Relaxed structures from a DFT study of interstitial H near the interface of amorphous Al2O3 on amorphous InGa3Zn2O8

They can include metastable forms and reference structures, such as a clean host or a free molecule. Learned potentials proposed many of the starting structures, and made any amorphous part.

A periodic cell (Al104Ga60HIn20O316Zn40, charge -1), relaxed in HSE06:
541
Lattice="11 11 0 -11 11 0 0 0 25.3497" pbc="T T T"
H -1.214 16.113 0.148
Ga -2.59 3.988 0.22
O 7.875 9.319 0.201
O -3.133 9.354 0.224
O 0.316 9.949 0.248
Ga -2.62 15.17 0.228
In 2.549 14.877 0.256
O 0.276 20.909 0.287
In 2.686 3.998 0.395
Zn -3.54 11.291 0.594
O -5.378 7.182 0.688
O 5.597 7.263 0.717
Zn 7.463 11.245 0.669
Zn 3.617 11.729 0.665
Zn -7.405 11.762 0.651
Ga -1.395 9.132 0.901
Ga 5.549 16.216 0.931
Ga 3.511 18.329 0.947
Ga -1.42 20.078 0.938
Ga 3.541 7.36 0.999
O -2.038 5.543 1.133
O 3.697 16.447 1.092
O 3.811 5.507 1.185
In 0.001 6.218 1.23
O 1.552 7.723 1.158
O 5.81 14.181 1.169
O -5.221 14.27 1.2
Ga -5.222 16.347 1.231
In 0.175 17.251 1.224
O 1.588 18.807 1.193
O -3.319 16.408 1.478
O -1.985 2.898 1.584
Zn -0.011 2.896 1.623
O 2.989 13.365 1.642
O -2.019 14.025 1.551
Zn -0.106 13.99 1.579
O 0.341 0.985 1.748
O -7.698 10.205 1.746
O 0.332 12.102 1.672
O -8.082 13.362 1.669
O 3.272 10.2 1.753
Zn 1.451 9.682 1.853
Zn -9.542 9.795 1.89
O -2.01 10.572 2.113
O 8.953 10.502 2.163
O -4.715 11.397 2.173
O 6.258 11.382 2.2
O -1.115 7.838 2.304
O -1.158 18.688 2.309
O 0.666 4.524 2.391
O 0.624 15.57 2.387
Ga -4.977 13.141 2.585
Ga 6.047 13.134 2.612
O -7.04 7.847 2.721
O -5.016 5.517 2.771
Zn -2.671 6.448 2.76
O 3.867 7.921 2.819
Zn -2.781 17.572 2.936
O -3.747 8.022 3.093
Ga -0.696 11.449 3.054
Ga 10.255 11.396 3.121
Zn -2.593 14.92 3.123
O -5.256 16.673 3.107
Zn -2.291 3.696 3.263
Ga -5.373 7.298 3.301
O 7.162 8.105 3.282
Ga -7.142 9.937 3.45
In -3.712 10.039 3.423
Ga 2.803 13.075 3.416
O 0.366 9.888 3.54
Ga 3.775 9.931 3.484
In 7.212 10.103 3.541
Ga -8.228 13.048 3.452
Ga 5.51 7.438 3.554
O 0.335 20.833 3.575
O 4.643 13.57 3.847
O 0.9 6.778 3.921
Ga -0.317 8.148 3.947
O -3.739 13.523 3.905
O 7.292 13.47 3.924
O -6.387 13.56 3.859
Zn 4.749 15.607 3.89
O 0.963 17.781 3.889
Zn -6.425 15.568 3.986
Ga -0.314 19.083 3.954
Ga 1.179 4.866 4.117
O -8.182 11.387 4.133
O 2.81 11.43 4.143
Ga 1.235 15.871 4.096
Zn 2.825 18.176 4.248
O -1.014 1.832 4.292
O -2.321 5.26 4.301
O -0.963 12.776 4.316
Zn 2.732 7.206 4.363
O -5.578 9.799 4.378
O -2.331 16.319 4.37
O 5.325 9.795 4.451
O 1.724 2.995 4.586
O 1.753 14.018 4.551
O 3.093 16.256 4.665
O 2.983 5.271 4.785
O -8.037 8.948 4.989
O -2.47 10.704 4.957
O 8.583 10.704 4.994
O -5.856 7.24 5.13
O 2.832 9.005 5.08
Zn -9.431 10.327 5.1
Zn 1.493 10.453 5.101
Ga -2.703 12.572 5.146
Ga 8.282 12.551 5.223
O 4.958 7.321 5.324
O -1.002 8.074 5.62
Ga -5.572 13.48 5.572
Ga 5.434 13.482 5.564
O 5.879 15.279 5.616
O -0.997 19.044 5.63
O -5.149 15.273 5.701
Zn -0.306 13.915 5.827
O 0.503 15.722 5.837
Zn -0.317 2.902 5.866
O 0.448 4.712 5.854
Ga -6.381 8.873 5.939
Ga 4.439 8.938 6.074
O -4.372 12.22 6.104
O 6.595 12.174 6.095
In -3.218 4.997 6.196
In -3.228 15.981 6.232
Zn 4.775 16.89 6.402
O -2.274 2.875 6.511
Zn 4.769 5.854 6.473
O -2.26 13.886 6.475
In 2.412 14.882 6.525
In 2.384 3.906 6.551
Zn -0.302 6.385 6.574
Zn -0.295 17.354 6.598
In -1.913 9.63 6.684
In 9.083 9.585 6.723
O 0.49 10.353 6.692
O -7.012 13.465 6.746
O 0.577 21.309 6.702
O 4.017 13.462 6.752
O -6.476 10.461 6.967
O 4.486 10.5 7.086
O -3.931 9.207 7.227
O 7.071 9.215 7.294
Ga -4.706 10.858 7.333
Ga 6.277 10.851 7.378
O 0.949 13.476 7.448
O 0.933 2.484 7.461
O -1.86 5.77 7.466
O 1.271 7.116 7.484
O -1.858 16.763 7.49
O 1.287 18.078 7.498
O -4.72 6.031 7.648
O 3.602 16.113 7.729
O -4.734 17.052 7.705
O 3.566 5.115 7.793
O -6.79 8.062 7.752
Ga 0.804 8.809 7.764
Zn -9.495 11.62 7.752
Zn 1.486 11.594 7.813
Ga 0.838 19.774 7.793
O 4.127 8.119 7.913
O -2.167 11.29 8.089
O 8.874 11.29 8.1
Ga -6.577 12.945 8.447
In -2.978 13.236 8.446
O -0.934 8.896 8.483
Ga 4.435 12.945 8.461
In 8.038 13.235 8.503
O -0.906 19.87 8.487
Ga -7.141 9.794 8.639
Zn 2.809 6.732 8.721
O -4.896 12.18 8.684
O 6.122 12.192 8.703
Zn 2.861 17.725 8.691
In -4.834 7.849 8.762
In 6.127 7.86 8.824
Ga 3.82 9.841 8.794
O -8.96 9.527 8.912
O 1.955 9.658 8.874
O -7.86 11.744 8.876
Ga 5.434 15.859 8.941
O 3.142 11.797 8.973
Ga -5.57 15.854 8.983
O -3.89 4.012 9.06
O -3.898 14.998 9.06
Ga 0.36 2.742 9.235
Zn -2.237 5.143 9.228
Ga 0.346 13.763 9.207
Zn -2.242 16.133 9.246
O -1.355 3.238 9.549
O -1.378 14.231 9.515
O -5.548 9.705 9.631
O 0.255 0.884 9.725
O 5.459 9.728 9.712
O 0.217 11.912 9.73
O -6.525 14.308 9.668
O 4.482 14.331 9.657
Ga -1.427 10.944 9.782
Ga 9.595 10.957 9.806
O 1.597 14.964 9.842
O 1.587 3.959 9.871
Ga -1.524 7.928 9.921
Ga -1.534 18.931 9.93
O -6.157 6.321 9.963
O 4.864 6.304 10.021
O -3.244 7.342 9.976
O -3.252 18.352 10.006
O -0.971 6.249 10.379
Zn -9.066 11.046 10.358
Zn 1.871 11.107 10.416
O -0.973 17.253 10.385
Zn -4.722 11.249 10.548
O 2.044 6.931 10.63
Zn 6.315 11.266 10.583
O -2.8 12.004 10.578
O 8.22 12.03 10.581
O 2.089 17.931 10.632
Ga 3.067 3.355 10.847
Ga 3.072 14.361 10.832
O -1.211 9.487 10.998
O -1.215 20.488 11.004
In 0.691 5.403 11.206
In 0.719 16.429 11.162
O -8.021 9.799 11.347
O 2.952 9.806 11.309
O -8.552 12.744 11.52
O 2.446 12.779 11.57
In -1.836 2.604 11.698
Zn -3.153 6.311 11.738
In -1.863 13.579 11.661
Ga 4.466 6.348 11.814
Zn -3.141 17.311 11.758
Ga 4.448 17.368 11.768
Ga 2.196 8.275 11.903
Ga 2.204 19.282 11.913
O -0.042 14.555 11.982
O 3.567 15.671 12.047
O -0.02 3.551 12.081
O -2.811 4.449 12.144
O 3.565 4.66 12.066
O -5.671 12.009 12.079
O 5.331 12.02 12.089
O -2.793 15.442 12.16
O -4.914 6.905 12.418
O 6.1 6.878 12.467
Zn -7.315 11.143 12.539
Zn 3.7 11.13 12.525
O -0.698 1.055 12.824
Ga 1.081 1.517 12.804
Ga -1.138 9.096 12.847
O -0.674 12.103 12.852
Ga 1.109 12.54 12.87
Ga -1.133 20.103 12.858
O 3.508 7.477 12.984
O -2.489 7.836 12.966
O 0.64 8.329 13.005
O 3.503 18.46 12.986
O -2.483 18.84 12.982
O 0.636 19.316 13.004
O 0.664 5.648 13.304
O 0.628 16.64 13.281
Ga -4.793 12.835 13.424
Ga 6.204 12.847 13.437
Ga -4.244 8.234 13.548
O -9.019 11.042 13.522
O 2.014 11.06 13.545
Ga 6.765 8.226 13.575
O -2.951 13.096 13.625
O 8.045 13.093 13.625
O -4.991 14.644 13.697
O 6.01 14.655 13.702
Al 0.064 15.05 13.695
Al -3.159 4.082 13.835
O -4.407 10.028 13.8
O 6.573 10.017 13.806
Zn -6.864 15.109 13.788
Al -3.164 15.07 13.846
Zn 4.139 15.137 13.776
Al 0.165 4.058 13.851
O 1.387 2.785 14.036
O 1.31 13.87 14.084
Al 0.732 7.062 14.286
Al 0.718 18.045 14.279
O -1.266 10.023 14.429
O 9.734 10.013 14.451
O -1.453 4.01 14.595
Ga -1.532 11.944 14.595
Ga 9.458 11.932 14.585
O -1.438 15.022 14.607
O -3.475 5.599 14.793
Al -7.235 7.488 14.836
Al 3.773 7.495 14.84
O -3.479 16.582 14.815
O 4.231 5.696 15.023
O 4.239 16.699 15.024
O -5.192 7.601 15.098
O 5.803 7.596 15.123
O -7.586 9.292 15.089
O 3.422 9.293 15.115
O -5.45 12.344 15.135
O 5.537 12.343 15.138
Al -8.953 10.457 15.157
Al 2.067 10.47 15.187
O 2.124 6.803 15.275
O -0.638 7.281 15.334
Al -4.483 10.831 15.337
Al 6.495 10.823 15.341
O 2.114 17.772 15.259
O -0.644 18.266 15.335
O 3.336 3.42 15.52
O 3.332 14.427 15.509
Al -5.089 5.779 15.628
Al -5.098 16.776 15.645
Al -2.198 6.486 15.735
Al 1.514 2.505 15.813
Al -2.202 17.479 15.751
O -0.421 1.902 15.87
O 0.862 4.29 15.857
Al 2.564 5.121 15.856
Al -1.012 8.998 15.929
O -2.888 11.364 15.92
O 8.089 11.364 15.915
O -0.417 12.904 15.893
Al 1.485 13.517 15.859
Al 2.586 16.12 15.885
O 0.709 9.663 16.045
O -8.671 11.947 16.044
O 2.338 11.973 16.049
Al -1.004 19.977 15.951
O 0.725 20.626 16.04
O -2.686 8.213 16.084
O 0.89 15.278 16.127
O -2.687 19.205 16.106
Al -6.161 13.684 16.179
Al 4.832 13.692 16.178
Al -1.135 3.553 16.377
Al -1.099 14.568 16.404
O -5.211 9.786 16.525
O 5.787 9.777 16.543
O -5.131 15.112 16.5
O 5.874 15.116 16.486
Al -4.353 8.199 16.732
Al -6.877 9.348 16.735
Al 6.649 8.197 16.766
Al 4.123 9.335 16.771
O -1.937 5.171 16.923
O -2.815 13.864 16.938
O -1.928 16.175 16.943
O -2.826 2.856 16.957
O -6.895 7.634 16.982
O 4.104 7.62 17.019
O -4.23 6.359 17.169
O -4.229 17.352 17.186
Al -3.6 4.408 17.358
Al -3.592 15.404 17.359
Al -2.928 12.21 17.486
Al 8.052 12.194 17.484
O 2.654 5.284 17.601
O -8.047 10.183 17.62
O 2.94 10.197 17.618
O 2.723 16.312 17.619
O -6.612 12.92 17.659
O 4.413 12.934 17.671
O 1.636 2.566 17.759
Al 1.192 9.624 17.783
O 1.643 13.532 17.814
Al 1.214 20.6 17.774
Al -8.24 12.01 17.908
Al 2.781 12.023 17.926
Al 2.926 6.956 18.141
O -0.715 9.125 18.129
O -0.708 20.097 18.107
O -0.573 3.472 18.189
O 1.483 7.954 18.217
O -0.598 14.459 18.236
Al 1.285 15.346 18.243
Al 2.969 17.978 18.154
Al 1.279 4.328 18.341
O -4.361 11.606 18.313
O 6.644 11.578 18.345
O 1.501 18.945 18.264
Al 0.028 1.802 18.521
O -4.044 8.517 18.452
O 6.943 8.5 18.493
O -1.527 11.826 18.492
O 9.474 11.817 18.463
O 0.222 5.731 18.583
O -10.011 11.205 18.562
O 0.993 11.208 18.608
Al 0.035 12.811 18.575
O 0.222 16.728 18.595
Al -3.641 6.824 18.927
Al -1.43 5.056 18.952
Al -0.153 7.438 18.951
Al -1.418 16.05 18.973
Al -3.652 17.798 18.954
Al -0.145 18.419 18.995
O -3.364 4.755 19.075
O -1.899 6.857 19.073
O -3.378 15.736 19.085
O -1.908 17.843 19.114
Al -5.785 12.525 19.2
Al 5.256 12.51 19.21
Al 9.59 10.256 19.327
Al -4.536 10.031 19.36
Al -1.446 10.264 19.361
Al 6.485 10.003 19.455
O -6.194 9.304 19.583
O 4.789 9.335 19.599
O -7.557 11.912 19.657
O 3.519 11.902 19.662
O 3.536 6.78 19.765
O 3.604 17.79 19.761
O 2.011 15.252 20.014
O 1.963 4.244 20.067
O -4.929 6.396 20.056
O 6.024 6.379 20.058
O -4.952 13.828 20.141
O 6.103 13.871 20.118
O 0.571 1.892 20.233
O -2.954 10.097 20.21
O 8.11 10.099 20.215
O 0.585 12.903 20.285
Al -9.88 11.148 20.457
Al 1.086 11.146 20.489
Al -4.796 15.623 20.486
Al 6.273 15.669 20.507
Al -5.974 7.806 20.598
Al 4.995 7.8 20.582
O -8.794 9.719 20.573
O 2.191 9.726 20.579
O -5.284 11.372 20.551
O 5.832 11.425 20.632
O -1.106 4.702 20.677
O 0.294 7.495 20.665
Al -7.1 10.438 20.659
Al 3.87 10.431 20.666
O -1.105 15.712 20.725
O 0.279 18.454 20.719
Al 3.029 5.482 20.82
O -0.467 10.342 20.79
Al 3.081 16.472 20.778
O -0.426 21.302 20.751
Al 1.384 3.028 21.24
Al 1.472 14.054 21.219
O 4.451 4.569 21.365
O 6.392 8.61 21.436
O 4.506 15.567 21.353
Al 0.143 5.838 21.532
Al 1.822 8.15 21.528
O -4.607 8.518 21.533
Al -4.354 12.604 21.528
Al 6.72 12.78 21.456
Al 1.855 19.138 21.524
Al 0.238 16.771 21.587
O -2.669 13.207 21.829
O 1.902 6.252 21.928
O -7.271 8.242 21.851
O 3.705 8.201 21.853
Al 7.758 9.534 21.862
Al -3.329 9.589 21.883
Al -2.148 14.966 21.932
O -3.701 15.845 21.926
O 1.994 17.283 21.888
O -3.702 4.86 22.022
O 8.383 13.327 21.981
Al -2.012 4.21 22.151
O -8.242 13.434 22.234
O 2.85 13.413 22.186
O -9.896 11.393 22.252
O 1.138 11.38 22.275
O 0.504 3.984 22.398
O 0.704 15.064 22.387
O -7.012 10.929 22.482
O 4.021 10.902 22.475
Al -0.282 10.211 22.608
Al -6.769 14.333 22.616
Al 4.286 14.345 22.609
Al -0.255 21.151 22.565
O -1.822 9.113 22.739
O -3.968 11.072 22.715
O -1.773 19.976 22.693
O -1.112 6.078 22.751
O 7.245 11.057 22.821
O -5.297 13.402 22.801
O 5.761 13.391 22.82
O 0.913 8.833 23.028
Al -8.437 11.816 23.032
Al 2.607 11.832 23.017
O -0.821 16.967 23.02
O 0.935 19.825 23.042
Al -4.319 5.775 23.42
O -5.889 6.402 23.399
O 5.169 6.435 23.36
Al -6.676 7.925 23.447
Al -4.313 16.692 23.376
Al -1.652 7.513 23.536
Al 4.319 7.914 23.455
Al -5.561 10.836 23.535
Al 5.503 10.804 23.48
Al 8.547 12.31 23.451
Al -2.192 12.752 23.534
O -1.637 14.523 23.642
Al -1.581 18.424 23.58
O 10.039 11.418 23.839
O -1.656 3.829 23.943
O -0.889 11.574 23.87
O -3.32 7.121 24.016
O 5.541 9.126 24.046
Al 0.012 15.292 23.994
O -3.27 18.02 24.015
Al 0.119 3.948 24.079
O -5.521 9.154 24.127
O -6.87 14.482 24.361
O 4.182 14.455 24.364
O -7.997 8.038 24.615
O 3.011 8.05 24.632
O -4.225 15.399 24.587
O -8.853 11.545 24.688
O 2.184 11.695 24.681
Al 5.824 13.566 24.743
Al -5.141 13.672 24.722
O -4.271 4.593 24.815
Al 1.164 8.418 24.772
O -3.389 12.852 24.817
Al 1.186 19.433 24.785
O 5.224 11.827 24.894
O -5.804 11.909 24.918
O 7.615 12.862 24.853
O 0.496 2.546 25.046
O 1.018 5.108 25.045
O -0.629 7.736 24.979
Al 6.683 8.137 24.999
Al -4.334 8.191 25.035
O 0.557 13.794 25.016
O 1.159 16.297 24.958
O -0.63 18.726 25.049
Al 0.431 0.742 25.205
Al 0.472 11.886 25.182
